Relaxed structures from a DFT study of CH2NH2 adsorbed on Mo(321)

They can include metastable forms and reference structures, such as a clean host or a free molecule. Learned potentials proposed many of the starting structures, and made any amorphous part.

A slab (CH4Mo66N), relaxed in rev-vdW-DF2 with the first 30 atoms held:
72
Lattice="9.9571 0 0 -1.9914 11.1768 0 0 0 25" pbc="T T F"
Mo 0 0 6
Mo 7.966 1.863 6
Mo 5.974 3.726 6
Mo 3.983 5.588 6
Mo 1.991 7.451 6
Mo 0 9.314 6
Mo 2.987 0.532 6.841
Mo 0.996 2.395 6.841
Mo 8.961 4.258 6.841
Mo 6.97 6.121 6.841
Mo 4.978 7.983 6.841
Mo 2.987 9.846 6.841
Mo 5.974 1.065 7.683
Mo 3.983 2.927 7.683
Mo 1.991 4.79 7.683
Mo 0 6.653 7.683
Mo 7.966 8.516 7.683
Mo 5.974 10.379 7.683
Mo 8.961 1.597 8.525
Mo 6.97 3.46 8.525
Mo 4.978 5.322 8.525
Mo 2.987 7.185 8.525
Mo 0.996 9.048 8.525
Mo -0.996 10.911 8.525
Mo 3.983 0.266 9.366
Mo 1.991 2.129 9.366
Mo 0 3.992 9.366
Mo 7.966 5.854 9.366
Mo 5.974 7.717 9.366
Mo 3.983 9.58 9.366
Mo 6.992 0.795 10.218
Mo 5.004 2.656 10.216
Mo 3.006 4.514 10.22
Mo 1.012 6.374 10.216
Mo -0.975 8.247 10.215
Mo 6.992 10.108 10.217
Mo 0.042 1.307 11.069
Mo 8.009 3.174 11.071
Mo 6.014 5.03 11.07
Mo 4.022 6.889 11.068
Mo 2.028 8.75 11.07
Mo 0.039 10.618 11.069
Mo 3.03 1.841 11.904
Mo 1.024 3.707 11.902
Mo -0.974 5.579 11.873
Mo 7.001 7.44 11.899
Mo 5.013 9.295 11.903
Mo 3.022 11.159 11.906
Mo 7.99 0.519 12.767
Mo 6.004 2.385 12.774
Mo 4.001 4.235 12.783
Mo 1.992 6.09 12.792
Mo 0.013 7.956 12.766
Mo 7.988 9.833 12.772
Mo 0.97 1.094 13.48
Mo 8.955 2.971 13.476
Mo 6.977 4.823 13.476
Mo 4.941 6.676 13.478
Mo 2.954 8.532 13.477
Mo 0.967 10.399 13.485
Mo 3.959 1.566 14.23
Mo 7.934 7.176 14.2
Mo 5.935 9.028 14.224
Mo 3.961 10.88 14.22
Mo 1.96 3.439 14.273
Mo 0.096 5.298 14.351
C 1.309 4.565 16.251
N 0.613 5.87 16.374
H 1.242 6.678 16.377
H 2.382 4.668 16.492
H 0.837 3.826 16.911
H -0.051 5.931 17.147

A slab (CH4Mo66N), relaxed in rev-vdW-DF2 with the first 30 atoms held:
72
Lattice="9.9571 0 0 -1.9914 11.1768 0 0 0 25" pbc="T T F"
Mo 0 0 6
Mo 7.966 1.863 6
Mo 5.974 3.726 6
Mo 3.983 5.588 6
Mo 1.991 7.451 6
Mo 0 9.314 6
Mo 2.987 0.532 6.841
Mo 0.996 2.395 6.841
Mo 8.961 4.258 6.841
Mo 6.97 6.121 6.841
Mo 4.978 7.983 6.841
Mo 2.987 9.846 6.841
Mo 5.974 1.065 7.683
Mo 3.983 2.927 7.683
Mo 1.991 4.79 7.683
Mo 0 6.653 7.683
Mo 7.966 8.516 7.683
Mo 5.974 10.379 7.683
Mo 8.961 1.597 8.525
Mo 6.97 3.46 8.525
Mo 4.978 5.322 8.525
Mo 2.987 7.185 8.525
Mo 0.996 9.048 8.525
Mo -0.996 10.911 8.525
Mo 3.983 0.266 9.366
Mo 1.991 2.129 9.366
Mo 0 3.992 9.366
Mo 7.966 5.854 9.366
Mo 5.974 7.717 9.366
Mo 3.983 9.58 9.366
Mo 6.992 0.796 10.218
Mo 5.004 2.656 10.216
Mo 3.006 4.514 10.22
Mo 1.012 6.374 10.216
Mo -0.975 8.246 10.215
Mo 6.992 10.108 10.217
Mo 0.042 1.307 11.069
Mo 8.009 3.174 11.071
Mo 6.014 5.03 11.069
Mo 4.022 6.889 11.068
Mo 2.028 8.75 11.071
Mo 0.039 10.618 11.069
Mo 3.03 1.841 11.904
Mo 1.025 3.707 11.901
Mo -0.974 5.579 11.873
Mo 7.001 7.44 11.899
Mo 5.013 9.295 11.904
Mo 3.022 11.159 11.906
Mo 7.99 0.52 12.767
Mo 6.004 2.385 12.774
Mo 4.001 4.235 12.782
Mo 1.991 6.09 12.792
Mo 0.013 7.955 12.767
Mo 7.989 9.833 12.772
Mo 0.97 1.094 13.48
Mo 8.955 2.972 13.477
Mo 6.976 4.823 13.475
Mo 4.941 6.676 13.478
Mo 2.954 8.532 13.477
Mo 0.966 10.399 13.486
Mo 3.959 1.566 14.23
Mo 7.933 7.176 14.199
Mo 5.935 9.029 14.224
Mo 3.961 10.88 14.22
Mo 1.96 3.439 14.273
Mo 0.096 5.293 14.351
C 1.318 4.56 16.254
N 0.587 5.846 16.385
H 1.194 6.669 16.413
H 2.388 4.693 16.492
H 0.869 3.806 16.912
H -0.092 5.876 17.147

A slab (CH4Mo66N), relaxed in rev-vdW-DF2 with the first 30 atoms held:
72
Lattice="9.9571 0 0 -1.9914 11.1768 0 0 0 25" pbc="T T F"
Mo 0 0 6
Mo 7.966 1.863 6
Mo 5.974 3.726 6
Mo 3.983 5.588 6
Mo 1.991 7.451 6
Mo 0 9.314 6
Mo 2.987 0.532 6.841
Mo 0.996 2.395 6.841
Mo 8.961 4.258 6.841
Mo 6.97 6.121 6.841
Mo 4.978 7.983 6.841
Mo 2.987 9.846 6.841
Mo 5.974 1.065 7.683
Mo 3.983 2.927 7.683
Mo 1.991 4.79 7.683
Mo 0 6.653 7.683
Mo 7.966 8.516 7.683
Mo 5.974 10.379 7.683
Mo 8.961 1.597 8.525
Mo 6.97 3.46 8.525
Mo 4.978 5.322 8.525
Mo 2.987 7.185 8.525
Mo 0.996 9.048 8.525
Mo -0.996 10.911 8.525
Mo 3.983 0.266 9.366
Mo 1.991 2.129 9.366
Mo 0 3.992 9.366
Mo 7.966 5.854 9.366
Mo 5.974 7.717 9.366
Mo 3.983 9.58 9.366
Mo 6.992 0.794 10.215
Mo 4.998 2.655 10.221
Mo 3.001 4.514 10.22
Mo 1.014 6.382 10.213
Mo -0.976 8.252 10.213
Mo 6.993 10.111 10.22
Mo 0.042 1.309 11.068
Mo 8.001 3.173 11.067
Mo 6.005 5.029 11.063
Mo 4.02 6.891 11.067
Mo 2.027 8.753 11.067
Mo 0.041 10.622 11.073
Mo 3.014 1.853 11.919
Mo 1.008 3.72 11.88
Mo -0.991 5.593 11.853
Mo 7.009 7.437 11.9
Mo 5.012 9.296 11.902
Mo 3.024 11.157 11.905
Mo 7.993 0.521 12.767
Mo 6 2.376 12.773
Mo 3.988 4.23 12.789
Mo 2 6.094 12.773
Mo 0.015 7.954 12.774
Mo 7.987 9.831 12.772
Mo 0.974 1.127 13.49
Mo 8.963 2.961 13.461
Mo 6.956 4.827 13.469
Mo 4.948 6.679 13.472
Mo 2.955 8.53 13.479
Mo 0.971 10.39 13.482
Mo 3.983 1.539 14.227
Mo 7.969 7.141 14.228
Mo 5.94 9.021 14.217
Mo 3.968 10.875 14.226
Mo 2.012 3.432 14.337
Mo -0.004 5.309 14.267
H 3.205 5.15 16.036
N 2.563 4.376 16.24
C 1.145 4.758 16.177
H 1.006 5.843 16.394
H 0.557 4.164 16.888
H 2.851 3.873 17.082

A slab (CH4Mo66N), relaxed in rev-vdW-DF2 with the first 30 atoms held:
72
Lattice="9.9571 0 0 -1.9914 11.1768 0 0 0 25" pbc="T T F"
Mo 0 0 6
Mo 7.966 1.863 6
Mo 5.974 3.726 6
Mo 3.983 5.588 6
Mo 1.991 7.451 6
Mo 0 9.314 6
Mo 2.987 0.532 6.841
Mo 0.996 2.395 6.841
Mo 8.961 4.258 6.841
Mo 6.97 6.121 6.841
Mo 4.978 7.983 6.841
Mo 2.987 9.846 6.841
Mo 5.974 1.065 7.683
Mo 3.983 2.927 7.683
Mo 1.991 4.79 7.683
Mo 0 6.653 7.683
Mo 7.966 8.516 7.683
Mo 5.974 10.379 7.683
Mo 8.961 1.597 8.525
Mo 6.97 3.46 8.525
Mo 4.978 5.322 8.525
Mo 2.987 7.185 8.525
Mo 0.996 9.048 8.525
Mo -0.996 10.911 8.525
Mo 3.983 0.266 9.366
Mo 1.991 2.129 9.366
Mo 0 3.992 9.366
Mo 7.966 5.854 9.366
Mo 5.974 7.717 9.366
Mo 3.983 9.58 9.366
Mo 6.99 0.787 10.215
Mo 4.999 2.655 10.213
Mo 3.01 4.518 10.217
Mo 1.017 6.381 10.216
Mo -0.975 8.243 10.222
Mo 6.989 10.105 10.22
Mo 2.023 8.752 11.046
Mo 0.041 1.302 11.072
Mo 8.003 3.165 11.068
Mo 6.017 5.031 11.063
Mo 4.018 6.903 11.07
Mo 0.038 10.618 11.072
Mo 3.03 1.848 11.902
Mo 1.034 3.704 11.904
Mo -0.956 5.569 11.907
Mo 7.014 7.436 11.907
Mo 5.004 9.301 11.917
Mo 3.006 11.149 11.886
Mo 7.987 0.506 12.786
Mo 5.998 2.371 12.766
Mo 4.009 4.241 12.775
Mo 2.027 6.117 12.773
Mo 0.028 7.972 12.772
Mo 7.993 9.826 12.787
Mo 0.963 1.093 13.484
Mo 8.927 2.943 13.482
Mo 6.941 4.809 13.485
Mo 4.976 6.652 13.465
Mo 2.978 8.495 13.546
Mo 0.981 10.425 13.461
Mo 3.984 1.564 14.221
Mo 1.958 3.433 14.217
Mo -0.022 5.301 14.214
Mo 7.942 7.16 14.232
Mo 5.929 9.001 14.262
Mo 4.014 10.925 14.263
N 3.036 8.544 15.815
C 4.222 9.443 15.98
H 3.156 7.613 16.232
H 2.189 8.966 16.206
H 5.091 8.787 16.279
H 4.1 10.121 16.848

A slab (CH4Mo66N), relaxed in rev-vdW-DF2 with the first 30 atoms held:
72
Lattice="9.9571 0 0 -1.9914 11.1768 0 0 0 25" pbc="T T F"
Mo 0 0 6
Mo 7.966 1.863 6
Mo 5.974 3.726 6
Mo 3.983 5.588 6
Mo 1.991 7.451 6
Mo 0 9.314 6
Mo 2.987 0.532 6.841
Mo 0.996 2.395 6.841
Mo 8.961 4.258 6.841
Mo 6.97 6.121 6.841
Mo 4.978 7.983 6.841
Mo 2.987 9.846 6.841
Mo 5.974 1.065 7.683
Mo 3.983 2.927 7.683
Mo 1.991 4.79 7.683
Mo 0 6.653 7.683
Mo 7.966 8.516 7.683
Mo 5.974 10.379 7.683
Mo 8.961 1.597 8.525
Mo 6.97 3.46 8.525
Mo 4.978 5.322 8.525
Mo 2.987 7.185 8.525
Mo 0.996 9.048 8.525
Mo -0.996 10.911 8.525
Mo 3.983 0.266 9.366
Mo 1.991 2.129 9.366
Mo 0 3.992 9.366
Mo 7.966 5.854 9.366
Mo 5.974 7.717 9.366
Mo 3.983 9.58 9.366
Mo 6.984 0.788 10.22
Mo 4.997 2.656 10.213
Mo 3.007 4.527 10.213
Mo 1.019 6.385 10.22
Mo -0.974 8.245 10.215
Mo 6.989 10.106 10.22
Mo 0.031 1.303 11.063
Mo 8.003 3.165 11.067
Mo 6.01 5.027 11.066
Mo 4.024 6.897 11.073
Mo 2.034 8.76 11.068
Mo 0.035 10.624 11.067
Mo 2.992 1.867 11.852
Mo 1.035 3.712 11.9
Mo -0.963 5.571 11.902
Mo 7.006 7.431 11.905
Mo 5.006 9.305 11.919
Mo 2.999 11.171 11.88
Mo 7.971 0.504 12.79
Mo 5.983 2.368 12.773
Mo 3.998 4.229 12.774
Mo 2.013 6.105 12.772
Mo 0.027 7.972 12.767
Mo 7.991 9.827 12.773
Mo 0.982 1.101 13.468
Mo 8.931 2.953 13.472
Mo 6.939 4.805 13.479
Mo 4.954 6.665 13.482
Mo 2.965 8.578 13.49
Mo 0.998 10.412 13.462
Mo 1.995 3.416 14.228
Mo -0.034 5.296 14.217
Mo 7.951 7.15 14.225
Mo 5.974 8.99 14.227
Mo 3.98 1.583 14.268
Mo 4.001 10.883 14.337
H 7.19 1.424 16.037
N 6.548 0.65 16.241
C 5.13 1.032 16.178
H 4.991 2.117 16.392
H 4.542 0.439 16.889
H 6.836 0.146 17.081
